Relaxed structures from a DFT study of interstitial H in amorphous In-Ga-Zn oxide (In:Ga:Zn = 5:1:3)

They can include metastable forms and reference structures, such as a clean host or a free molecule. Learned potentials proposed many of the starting structures, and made any amorphous part.

A periodic cell (Ga8HIn40O96Zn24, charge +1), relaxed in r2SCAN:
169
Lattice="12.8931 0 0 0 12.8931 0 0 0 12.8931" pbc="T T T"
O 4.231 10.148 0.116
O 7.637 3.096 0.164
H 0.249 9.235 0.231
O 7.326 10.717 0.235
O 12.384 8.638 0.314
Zn 9.266 1.961 0.377
O 5.857 7.934 0.395
In 1.608 4.791 0.669
O 4.269 2.628 0.922
O 3.449 5.802 0.942
In 6.228 1.651 0.963
O 9.114 8.44 1
O 12.398 2.782 1.052
In 3.778 7.869 1.162
O 8.249 0.67 1.442
O 12.704 5.633 1.524
Zn 1.059 11.76 1.541
O 9.649 5.578 1.56
Zn 7.249 8.913 1.637
In 10.826 9.826 1.636
O 6.233 5.499 1.673
Zn 4.541 11.197 1.702
In 7.981 4.299 1.901
Zn 0.107 7.53 1.894
O 5.505 12.833 1.901
Zn 2.861 1.875 2.047
O 9.64 2.885 2.122
In 7.508 11.725 2.124
In 4.501 4.352 2.244
O 1.323 0.686 2.28
In 11.225 4.267 2.32
Ga 12.591 1.588 2.45
O 2.351 3.754 2.377
Ga 9.549 7.186 2.352
O 1.912 7.97 2.467
O 12.606 10.694 2.486
O 2.73 11.133 2.529
O 6.063 10.184 2.602
O 11.239 0.409 2.788
O 6.354 2.947 2.822
O 9.303 10.704 2.805
O 11.201 7.903 2.853
O 4.643 7.895 3.087
O 8.087 7.853 3.326
In 9.258 1.158 3.379
In 6.278 6.636 3.538
In 1.466 9.756 3.63
O 3.762 1.427 3.75
O 12.473 2.954 3.718
Zn 1.227 4.055 3.859
O 7.765 5.135 3.932
O 7.398 0.022 3.99
Zn 5.526 0.481 3.956
O 10.859 5.294 4.179
O 4.539 5.369 4.177
In 2.907 7.022 4.225
In 2.692 12.515 4.152
Zn 9.111 9.4 4.336
In 11.607 11.862 4.311
In 5.158 9.644 4.427
O 1.174 5.795 4.623
In 12.175 6.758 4.666
In 7.027 3.283 4.829
O 0.403 8.465 4.79
O 3.133 9.136 4.921
O 0.922 11.483 4.869
O 4.578 11.67 4.894
O 9.041 2.591 4.981
O 9.782 12.829 5.124
O 7.314 9.981 5.23
O 10.76 10.116 5.171
Zn 10.323 3.996 5.478
Zn 8.43 5.964 5.525
O 1.722 3.24 5.602
O 5.938 7.667 5.597
In 3.625 2.33 5.703
Zn 0.032 2.369 5.664
In 7.984 11.894 5.732
O 12.225 0.584 5.844
O 5.748 1.884 5.787
O 2.788 0.45 6.125
O 8.814 7.741 6.189
In 12.3 9.339 6.343
O 6.846 4.759 6.387
In 5.032 5.873 6.441
O 3.106 6.704 6.369
Ga 7.242 8.653 6.529
Zn 2.026 5.002 6.561
In 10.261 1.236 6.702
O 11.739 7.287 6.728
O 11.478 3.053 6.806
Zn 2.901 8.643 6.814
O 3.912 4.004 6.925
O 9.54 5.087 6.92
In 0.912 12.526 6.854
In 4.188 11.871 7.072
O 6.39 12.137 7.134
O 4.341 9.745 7.602
O 12.418 11.007 7.585
O 9.017 11.672 7.587
O 8.533 1.982 7.736
O 1.138 8.69 7.657
In 6.443 1.318 7.78
In 9.922 7.101 7.897
In 8.002 4.231 8.104
O 2.27 11.543 8.081
Zn 11.841 4.262 8.23
O 0.854 5.094 8.157
O 1.091 1.227 8.316
O 7.22 9.205 8.256
O 4.537 0.622 8.493
In 0.113 7.03 8.48
Ga 4.624 4.025 8.64
O 5.196 5.777 8.569
In 10.617 10.97 8.655
O 10.941 0.74 8.811
O 6.238 3.182 8.939
In 7.379 11.258 8.889
O 10.645 8.86 8.977
Zn 2.84 1.274 9.075
O 11.235 5.853 9.148
O 8.344 6.275 9.104
In 1.048 10.218 9.129
Ga 12.554 1.445 9.344
Ga 4.478 9.679 9.407
O 7.189 0.38 9.642
O 3.26 3.274 9.638
Zn 7.231 7.795 9.629
In 9.071 1.276 9.796
O 12.537 3.221 9.896
O 8.732 3.475 10.054
O 2.607 6.319 10.145
In 1.509 4.45 10.152
O 0.371 8.238 10.246
O 5.615 11 10.205
Zn 4.519 6.392 10.263
O 5.265 8.218 10.301
O 2.835 9.941 10.288
O 12.209 10.835 10.288
O 9.403 11.716 10.338
Zn 5.281 0.238 10.433
In 9.669 5.362 10.664
O 3.276 0.77 10.996
O 7.921 8.919 11.116
In 11.395 8.927 11.054
O 12.814 0.766 11.16
In 6.897 3.638 11.154
Ga 1.577 7.292 11.295
O 5.118 4.777 11.442
In 11.188 12.283 11.482
Zn 1.682 0.082 11.583
O 5.751 1.796 11.641
O 10.226 1.321 11.718
In 3.846 2.791 11.727
O 10.505 7.15 11.665
O 0.632 5.795 11.836
O 7.808 5.77 11.814
In 12.014 2.725 11.934
In 6.001 9.578 11.918
Zn 8.747 10.589 11.861
O 1.801 3.357 12.015
O 10.8 4.355 12.111
Ga 2.66 10.111 12.099
Zn 8.637 7.485 12.291
O 10.609 10.585 12.547
O 2.271 8.358 12.588
O 1.407 11.371 12.568
Zn 11.717 5.98 12.658
Zn 6.047 6.059 12.707

A periodic cell (Ga8HIn40O96Zn24, charge +1), relaxed in HSE06:
169
Lattice="12.8931 0 0 0 12.8931 0 0 0 12.8931" pbc="T T T"
O 4.246 10.177 0.096
O 7.629 3.102 0.189
H 0.255 9.23 0.226
O 12.396 8.633 0.304
O 7.33 10.705 0.251
Zn 9.247 1.949 0.398
O 5.847 7.941 0.399
In 1.626 4.804 0.665
O 4.285 2.64 0.933
In 6.225 1.666 0.987
O 12.332 2.76 1.016
O 3.45 5.814 0.954
O 9.133 8.436 0.998
In 3.781 7.866 1.165
O 8.239 0.674 1.473
O 12.708 5.615 1.506
Zn 1.067 11.756 1.547
O 9.64 5.565 1.59
Zn 7.261 8.932 1.635
In 10.834 9.828 1.637
O 6.239 5.493 1.681
Zn 4.544 11.204 1.699
In 7.981 4.292 1.932
Zn 0.107 7.519 1.883
O 5.513 12.844 1.908
Zn 2.861 1.881 2.058
O 9.636 2.885 2.139
In 7.502 11.732 2.13
O 1.305 0.703 2.212
In 4.5 4.367 2.237
In 11.224 4.264 2.319
Ga 9.552 7.188 2.348
Ga 12.579 1.583 2.415
O 2.361 3.765 2.369
O 1.911 7.976 2.47
O 12.607 10.687 2.482
O 6.061 10.198 2.615
O 2.733 11.136 2.551
O 11.233 0.417 2.826
O 6.352 2.955 2.84
O 11.204 7.895 2.848
O 9.29 10.692 2.775
O 4.646 7.904 3.082
O 8.082 7.852 3.31
In 9.252 1.164 3.4
In 6.272 6.643 3.526
In 1.455 9.756 3.628
O 12.496 2.948 3.68
O 3.741 1.399 3.763
Zn 1.238 4.065 3.854
O 7.742 5.145 3.946
O 7.408 0.008 4.003
Zn 5.531 0.473 3.972
O 10.906 5.276 4.181
O 4.534 5.391 4.158
In 2.913 7.032 4.219
In 2.711 12.487 4.18
Zn 9.103 9.422 4.317
In 11.612 11.883 4.334
In 5.154 9.642 4.422
O 1.183 5.811 4.611
In 12.187 6.755 4.668
In 7.013 3.288 4.838
O 0.382 8.477 4.781
O 3.13 9.134 4.911
O 0.923 11.495 4.858
O 4.578 11.654 4.919
O 9.015 2.605 4.972
O 7.322 9.992 5.236
O 10.767 10.136 5.154
O 9.78 12.854 5.159
Zn 10.296 4.009 5.479
Zn 0.011 2.376 5.621
O 1.717 3.238 5.597
Zn 8.374 5.974 5.551
O 5.944 7.669 5.593
In 3.609 2.317 5.702
In 7.993 11.898 5.747
O 5.734 1.89 5.789
O 12.234 0.582 5.865
O 2.789 0.444 6.14
O 8.8 7.74 6.211
In 12.286 9.337 6.332
O 6.819 4.752 6.392
In 5.023 5.878 6.429
O 3.112 6.707 6.354
Ga 7.239 8.666 6.529
Zn 2.031 5.002 6.563
In 10.273 1.254 6.721
O 11.731 7.292 6.717
O 11.475 3.063 6.792
Zn 2.894 8.65 6.811
O 3.908 3.996 6.907
O 9.501 5.082 6.918
In 0.909 12.515 6.858
In 4.186 11.863 7.085
O 6.395 12.151 7.133
O 4.342 9.747 7.615
O 12.394 10.99 7.58
O 9.012 11.627 7.594
O 8.527 1.979 7.731
O 1.118 8.675 7.653
In 6.435 1.316 7.779
In 9.919 7.081 7.884
O 2.255 11.482 8.023
In 7.981 4.229 8.105
Zn 11.882 4.242 8.241
O 0.867 5.111 8.178
O 7.209 9.219 8.252
O 1.1 1.16 8.362
O 4.54 0.601 8.504
O 5.185 5.768 8.548
In 0.088 7.03 8.475
Ga 4.626 4.019 8.617
In 10.599 10.913 8.652
O 10.928 0.788 8.821
O 6.233 3.173 8.919
In 7.367 11.265 8.88
O 10.651 8.825 8.981
Zn 2.857 1.294 9.101
O 11.225 5.839 9.123
O 8.343 6.278 9.099
In 1.043 10.201 9.113
Ga 12.56 1.432 9.361
Ga 4.483 9.68 9.416
O 7.203 0.378 9.636
O 3.273 3.282 9.634
Zn 7.243 7.819 9.625
In 9.06 1.297 9.784
O 12.572 3.207 9.912
O 8.706 3.483 10.05
In 1.533 4.458 10.171
O 2.625 6.312 10.163
Zn 4.534 6.388 10.248
O 0.379 8.22 10.238
O 5.627 10.995 10.209
O 5.268 8.223 10.306
O 2.83 9.953 10.278
O 12.211 10.814 10.277
O 9.415 11.68 10.33
Zn 5.29 0.246 10.441
In 9.655 5.379 10.642
O 3.271 0.794 11.02
O 7.916 8.916 11.13
In 11.418 8.918 11.052
O 12.783 0.756 11.175
In 6.907 3.642 11.177
Ga 1.596 7.298 11.29
O 5.145 4.779 11.443
In 11.171 12.267 11.452
Zn 1.671 0.108 11.613
O 10.519 7.151 11.644
O 10.189 1.305 11.711
O 5.763 1.806 11.651
In 3.872 2.803 11.735
O 0.656 5.804 11.835
O 7.823 5.775 11.808
In 11.937 2.708 11.913
In 6.006 9.577 11.924
Zn 8.758 10.571 11.877
O 1.864 3.396 12.023
O 10.79 4.369 12.059
Ga 2.674 10.119 12.089
Zn 8.662 7.488 12.287
O 10.627 10.587 12.549
Zn 11.735 5.965 12.624
O 2.301 8.364 12.578
O 1.436 11.379 12.573
Zn 6.077 6.065 12.719

A periodic cell (Ga8HIn40O96Zn24, charge -1), relaxed in r2SCAN:
169
Lattice="12.8931 0 0 0 12.8931 0 0 0 12.8931" pbc="T T T"
O 7.679 3.086 0.115
O 4.131 10.017 0.168
O 7.239 10.808 0.165
O 11.976 8.374 0.344
Zn 9.293 1.924 0.382
O 5.809 7.863 0.385
In 1.415 4.736 0.649
O 3.304 5.806 0.814
In 6.274 1.634 0.869
O 4.315 2.685 0.995
O 12.429 2.964 1.009
O 8.943 8.438 0.998
In 3.786 7.834 1.206
Zn 0.538 7.745 1.321
O 8.299 0.594 1.38
O 9.594 5.635 1.516
Zn 0.994 11.829 1.544
O 12.718 5.821 1.624
In 10.807 9.714 1.61
O 6.13 5.299 1.686
Zn 7.079 8.811 1.704
Zn 4.519 11.214 1.666
O 5.513 12.837 1.799
In 7.992 4.227 1.896
Zn 2.861 1.832 2.031
O 1.24 0.778 2.078
O 9.698 2.901 2.075
In 7.533 11.653 2.104
O 2.189 3.666 2.321
In 11.207 4.384 2.288
In 4.222 4.486 2.276
Ga 12.56 1.705 2.389
Ga 9.319 7.19 2.383
O 1.993 8.181 2.41
O 12.57 10.722 2.486
O 2.724 11.248 2.517
O 5.977 10.177 2.581
O 11.216 0.52 2.767
O 9.347 10.699 2.794
O 6.763 2.545 2.874
O 4.652 7.732 3.14
O 7.802 7.784 3.268
O 10.674 8.087 3.266
In 9.132 1.228 3.368
H 2.971 5.64 3.429
In 6.229 6.445 3.59
In 1.424 9.872 3.589
Zn 5.723 0.85 3.69
O 3.818 1.397 3.72
O 12.44 3.035 3.693
Zn 1.184 4.202 3.846
O 7.883 5.106 3.884
O 7.38 12.811 3.947
O 10.72 5.313 4.157
O 5.081 4.712 4.324
In 2.492 7.118 4.296
Zn 9.33 9.379 4.338
In 11.588 11.956 4.256
In 2.905 12.432 4.251
In 5.146 9.493 4.413
In 11.953 6.865 4.613
O 0.439 8.425 4.675
In 6.925 3.419 4.835
O 0.837 5.753 4.896
O 3.061 9.11 4.912
O 0.993 11.517 4.894
O 9.002 2.603 5.026
O 4.583 11.446 5.045
O 9.747 12.864 5.099
O 7.441 9.925 5.175
O 10.884 10.25 5.248
Zn 10.35 3.952 5.438
O 1.77 3.229 5.508
Zn 8.572 5.926 5.484
Zn 0.058 2.381 5.583
O 5.903 7.663 5.639
In 3.682 2.365 5.661
In 7.978 11.854 5.71
O 12.251 0.593 5.815
O 5.782 1.91 5.813
O 8.868 7.717 6.143
O 2.866 0.473 6.156
O 3.102 6.652 6.332
In 12.454 9.409 6.29
O 6.943 4.867 6.438
In 5.03 5.826 6.449
Ga 7.29 8.62 6.474
Zn 1.964 4.967 6.554
In 10.256 1.258 6.664
O 11.717 7.425 6.718
O 11.522 3.036 6.772
Zn 2.978 8.6 6.824
O 9.648 5.074 6.941
In 0.955 12.568 6.856
O 3.893 3.987 6.97
In 4.221 11.835 7.132
O 6.41 12.124 7.149
O 1.189 8.698 7.639
O 12.487 11.03 7.623
O 9.016 11.656 7.592
O 4.325 9.708 7.681
In 6.459 1.311 7.782
O 8.55 1.966 7.764
In 9.924 7.176 7.92
In 8.071 4.226 8.091
O 2.294 11.581 8.139
Zn 11.789 4.301 8.168
O 0.835 5.097 8.162
O 7.249 9.174 8.212
O 1.109 1.258 8.33
In 0.098 7.048 8.43
O 4.561 0.617 8.53
O 5.155 5.781 8.587
In 10.646 10.993 8.647
Ga 4.624 4.017 8.671
O 10.962 0.732 8.774
O 6.26 3.195 8.934
In 7.37 11.218 8.883
O 10.613 8.915 9.027
Zn 2.859 1.277 9.101
O 11.242 5.891 9.115
O 8.341 6.29 9.077
In 1.05 10.227 9.142
Ga 12.553 1.457 9.342
Ga 4.421 9.659 9.479
Zn 7.203 7.794 9.614
O 7.185 0.351 9.652
O 3.255 3.27 9.658
In 9.087 1.223 9.787
O 12.48 3.24 9.867
O 8.769 3.477 10.045
In 1.476 4.437 10.134
O 2.577 6.301 10.158
O 0.337 8.238 10.211
O 5.576 10.988 10.215
Zn 4.491 6.373 10.294
O 5.236 8.196 10.332
O 12.225 10.85 10.317
O 9.435 11.783 10.345
Zn 5.28 0.24 10.444
O 2.78 9.88 10.365
In 9.666 5.383 10.642
O 3.285 0.795 11.039
In 6.914 3.659 11.119
O 7.851 8.979 11.083
In 11.397 8.951 11.13
O 12.812 0.81 11.167
Ga 1.503 7.254 11.267
O 5.089 4.742 11.431
O 10.33 7.197 11.515
In 11.217 12.294 11.511
Zn 1.678 0.134 11.624
O 5.744 1.821 11.625
O 10.249 1.355 11.701
In 3.842 2.836 11.775
O 0.511 5.798 11.83
O 7.73 5.768 11.766
In 11.943 2.817 11.902
In 5.957 9.566 11.947
Zn 8.711 10.635 11.855
O 1.78 3.359 11.982
O 10.803 4.49 12.146
Ga 2.524 10.047 12.178
Zn 8.544 7.515 12.257
O 10.563 10.62 12.56
O 1.389 11.415 12.584
Zn 6.017 5.972 12.749
O 2.08 8.292 12.652
Zn 11.575 6.24 12.755

A periodic cell (Ga8HIn40O96Zn24, charge -1), relaxed in HSE06:
169
Lattice="12.8931 0 0 0 12.8931 0 0 0 12.8931" pbc="T T T"
O 7.671 3.087 0.134
O 4.144 10.029 0.159
O 7.245 10.765 0.203
O 11.986 8.394 0.342
Zn 9.274 1.912 0.395
O 5.797 7.868 0.388
In 1.438 4.742 0.643
O 3.31 5.814 0.826
In 6.265 1.649 0.88
O 4.319 2.688 0.995
O 12.383 2.955 0.974
O 8.97 8.43 1.002
In 3.781 7.833 1.211
Zn 0.537 7.727 1.313
O 8.289 0.601 1.411
O 9.592 5.622 1.546
Zn 1.011 11.819 1.549
O 12.722 5.799 1.593
In 10.814 9.72 1.601
O 6.14 5.287 1.682
Zn 7.09 8.836 1.696
Zn 4.527 11.213 1.672
O 5.525 12.844 1.796
In 7.998 4.221 1.916
O 1.226 0.797 1.968
Zn 2.859 1.834 2.046
O 9.694 2.898 2.087
In 7.528 11.664 2.121
Ga 12.558 1.701 2.347
O 2.206 3.68 2.316
In 11.209 4.376 2.287
In 4.232 4.487 2.261
Ga 9.319 7.191 2.389
O 1.985 8.191 2.406
O 12.576 10.722 2.488
O 2.731 11.249 2.544
O 5.978 10.19 2.614
O 11.226 0.526 2.795
O 9.349 10.704 2.757
O 6.724 2.565 2.877
O 4.655 7.737 3.126
O 7.782 7.768 3.238
O 10.662 8.084 3.285
In 9.144 1.227 3.384
H 2.965 5.656 3.42
In 6.223 6.445 3.555
In 1.407 9.869 3.589
Zn 5.735 0.871 3.68
O 3.799 1.362 3.734
O 12.469 3.021 3.654
Zn 1.192 4.203 3.847
O 7.871 5.108 3.896
O 7.393 12.82 3.96
O 10.765 5.289 4.151
O 5.078 4.747 4.302
In 2.47 7.117 4.292
Zn 9.362 9.428 4.319
In 11.615 11.983 4.279
In 2.936 12.391 4.288
In 5.118 9.464 4.405
In 11.946 6.861 4.627
O 0.418 8.427 4.672
In 6.904 3.428 4.832
O 0.834 5.761 4.894
O 3.038 9.094 4.902
O 1.006 11.527 4.888
O 8.967 2.608 5.012
O 4.58 11.393 5.089
O 9.758 12.887 5.125
O 7.529 9.944 5.181
O 10.919 10.278 5.235
Zn 10.302 3.962 5.439
Zn 0.033 2.388 5.55
O 1.763 3.221 5.51
Zn 8.495 5.934 5.521
O 5.903 7.703 5.637
In 3.661 2.345 5.667
In 7.992 11.874 5.722
O 12.266 0.59 5.837
O 5.764 1.928 5.815
O 2.876 0.456 6.173
O 8.845 7.7 6.186
O 3.104 6.655 6.318
In 12.45 9.403 6.29
O 6.908 4.861 6.442
In 5.019 5.84 6.427
Ga 7.298 8.652 6.47
Zn 1.963 4.97 6.551
In 10.266 1.267 6.686
O 11.707 7.429 6.718
O 11.507 3.044 6.755
Zn 2.966 8.603 6.822
O 3.889 3.983 6.944
O 9.601 5.063 6.94
In 0.957 12.554 6.863
O 6.419 12.143 7.144
In 4.222 11.82 7.155
O 1.169 8.684 7.641
O 12.47 11.013 7.626
O 9.023 11.648 7.603
O 4.315 9.706 7.7
In 6.45 1.315 7.776
O 8.543 1.963 7.759
In 9.919 7.154 7.918
In 8.046 4.223 8.094
O 2.28 11.537 8.107
Zn 11.825 4.277 8.178
O 0.843 5.114 8.181
O 7.24 9.207 8.207
O 1.115 1.207 8.361
In 0.072 7.048 8.434
O 4.565 0.598 8.538
Ga 4.623 4.016 8.64
O 5.139 5.776 8.558
In 10.631 10.943 8.648
O 10.953 0.779 8.786
O 6.251 3.191 8.917
In 7.365 11.238 8.872
O 10.613 8.885 9.033
Zn 2.871 1.29 9.121
O 11.23 5.873 9.093
O 8.336 6.293 9.08
In 1.044 10.213 9.134
Ga 12.562 1.446 9.359
Ga 4.424 9.659 9.491
O 7.193 0.356 9.644
O 3.265 3.28 9.648
Zn 7.218 7.827 9.605
In 9.079 1.234 9.775
O 12.516 3.229 9.881
O 8.742 3.482 10.04
In 1.498 4.445 10.147
O 2.591 6.295 10.172
O 0.339 8.223 10.208
O 5.588 10.983 10.222
Zn 4.503 6.37 10.271
O 5.241 8.199 10.335
O 12.221 10.832 10.309
O 9.435 11.763 10.337
Zn 5.286 0.249 10.448
O 2.776 9.883 10.359
In 9.648 5.397 10.628
O 3.277 0.819 11.056
In 6.92 3.662 11.136
In 11.414 8.945 11.138
O 7.85 8.972 11.101
O 12.788 0.801 11.179
Ga 1.517 7.258 11.262
O 5.112 4.744 11.428
O 10.351 7.194 11.505
In 11.2 12.284 11.479
O 5.753 1.829 11.633
Zn 1.67 0.161 11.665
O 10.221 1.344 11.694
In 3.863 2.847 11.773
O 0.533 5.802 11.826
O 7.746 5.766 11.77
In 11.887 2.809 11.883
Zn 8.715 10.619 11.874
O 1.831 3.391 11.984
In 5.961 9.558 11.951
O 10.789 4.494 12.099
Ga 2.54 10.048 12.172
Zn 8.571 7.514 12.261
O 2.099 8.294 12.643
O 10.574 10.628 12.553
O 1.42 11.416 12.588
Zn 11.595 6.217 12.724
Zn 6.04 5.98 12.754

A periodic cell (Ga8In40O96Zn24), relaxed in r2SCAN:
168
Lattice="12.8931 0 0 0 12.8931 0 0 0 12.8931" pbc="T T T"
O 7.671 3.063 0.125
O 4.155 10.013 0.182
O 7.277 10.69 0.273
Zn 9.28 1.9 0.388
O 5.812 7.865 0.429
O 12.011 8.37 0.366
In 1.487 4.726 0.711
In 6.262 1.597 0.854
O 4.282 2.584 0.932
O 12.449 2.957 1.042
O 3.35 5.775 1.008
O 9.022 8.415 1.004
In 3.806 7.824 1.224
Zn 0.552 7.712 1.347
O 8.266 0.611 1.426
Zn 1.002 11.788 1.538
O 9.634 5.621 1.555
O 12.745 5.794 1.64
In 10.827 9.708 1.633
O 6.196 5.34 1.657
Zn 7.161 8.875 1.673
Zn 4.519 11.185 1.701
O 5.527 12.803 1.824
In 8.014 4.236 1.877
O 1.24 0.756 1.999
Zn 2.843 1.804 2.027
O 9.694 2.884 2.075
In 4.423 4.302 2.241
In 7.518 11.659 2.171
In 11.233 4.348 2.308
Ga 12.569 1.652 2.378
O 2.325 3.69 2.401
Ga 9.349 7.184 2.406
O 2.002 8.152 2.445
O 12.579 10.702 2.511
O 2.726 11.232 2.538
O 5.952 10.126 2.631
O 11.233 0.469 2.764
O 6.453 2.699 2.828
O 9.337 10.67 2.82
O 4.518 7.639 3.235
O 7.805 7.793 3.247
O 10.711 8.055 3.299
In 9.206 1.2 3.38
In 6.226 6.474 3.554
In 1.416 9.874 3.61
Zn 5.69 0.866 3.702
O 3.773 1.393 3.74
O 12.474 2.941 3.718
Zn 1.206 4.056 3.877
O 7.857 5.11 3.872
O 7.377 12.876 3.969
O 10.847 5.228 4.205
O 4.919 4.88 4.285
In 2.617 7.202 4.304
In 11.62 11.931 4.292
In 2.928 12.407 4.281
Zn 9.361 9.358 4.373
In 5.182 9.528 4.489
O 1.096 5.785 4.647
In 12.074 6.812 4.553
O 0.481 8.422 4.722
In 6.908 3.415 4.819
O 8.917 2.618 4.947
O 1.002 11.547 4.883
O 3.091 9.206 4.959
O 4.656 11.507 5.068
O 9.774 12.87 5.082
O 7.47 9.959 5.2
O 10.897 10.235 5.292
Zn 10.291 3.885 5.469
Zn 8.546 5.942 5.461
Zn 0.01 2.333 5.639
O 1.715 3.214 5.608
In 3.645 2.35 5.694
O 5.93 7.722 5.667
In 7.992 11.889 5.715
O 5.755 1.935 5.819
O 12.242 0.534 5.895
O 8.885 7.732 6.118
O 2.879 0.454 6.194
O 3.117 6.692 6.322
In 12.434 9.336 6.335
O 6.911 4.876 6.4
In 5.042 5.873 6.447
Ga 7.331 8.662 6.508
Zn 2.019 4.98 6.571
O 11.777 7.31 6.676
In 10.279 1.096 6.784
O 11.46 2.972 6.813
O 3.896 4.016 6.948
O 9.605 5.076 6.905
Zn 2.978 8.651 6.862
In 0.983 12.519 6.882
In 4.274 11.84 7.156
O 6.477 12.136 7.198
O 12.516 10.987 7.636
O 9.142 11.827 7.568
O 8.571 2.004 7.743
O 1.198 8.665 7.674
O 4.396 9.708 7.685
In 6.484 1.331 7.784
In 9.956 7.113 7.864
In 8.041 4.263 8.08
O 2.336 11.526 8.141
Zn 11.839 4.242 8.177
O 0.857 5.094 8.159
O 7.387 9.244 8.24
O 1.117 1.197 8.366
O 4.595 0.615 8.546
In 0.084 7.035 8.473
O 5.164 5.786 8.578
In 10.657 10.901 8.63
Ga 4.622 4.025 8.655
O 10.969 0.719 8.903
O 6.264 3.214 8.926
O 10.74 8.823 8.948
In 7.5 11.287 8.944
Zn 2.875 1.242 9.107
O 11.249 5.831 9.1
O 8.357 6.3 9.064
In 1.07 10.203 9.166
Ga 12.588 1.432 9.403
Ga 4.468 9.687 9.487
O 3.262 3.259 9.643
Zn 7.259 7.827 9.614
O 7.243 0.408 9.674
In 9.091 1.356 9.793
O 12.525 3.224 9.895
O 8.758 3.515 10.041
In 1.495 4.433 10.156
O 2.605 6.286 10.177
O 5.633 11.004 10.244
Zn 4.518 6.39 10.282
O 0.371 8.228 10.251
O 5.277 8.206 10.32
O 12.211 10.829 10.314
O 9.369 11.569 10.318
Zn 5.312 0.225 10.445
O 2.82 9.862 10.372
In 9.699 5.383 10.632
O 3.279 0.769 11.037
In 6.911 3.674 11.134
O 7.86 8.908 11.15
O 12.807 0.794 11.227
In 11.441 8.943 11.168
Ga 1.536 7.237 11.292
O 5.092 4.758 11.446
O 10.38 7.183 11.516
In 11.162 12.282 11.455
O 5.757 1.813 11.605
Zn 1.681 0.116 11.669
O 10.221 1.332 11.701
In 3.841 2.799 11.739
O 7.767 5.738 11.781
In 11.971 2.803 11.934
O 0.556 5.783 11.869
Zn 8.741 10.524 11.929
O 1.803 3.363 12.014
In 5.965 9.549 11.96
O 10.816 4.469 12.146
Ga 2.556 10.024 12.183
Zn 8.595 7.459 12.292
O 10.596 10.625 12.585
O 1.401 11.37 12.584
Zn 6.041 6.006 12.726
O 2.131 8.263 12.678
Zn 11.615 6.206 12.764
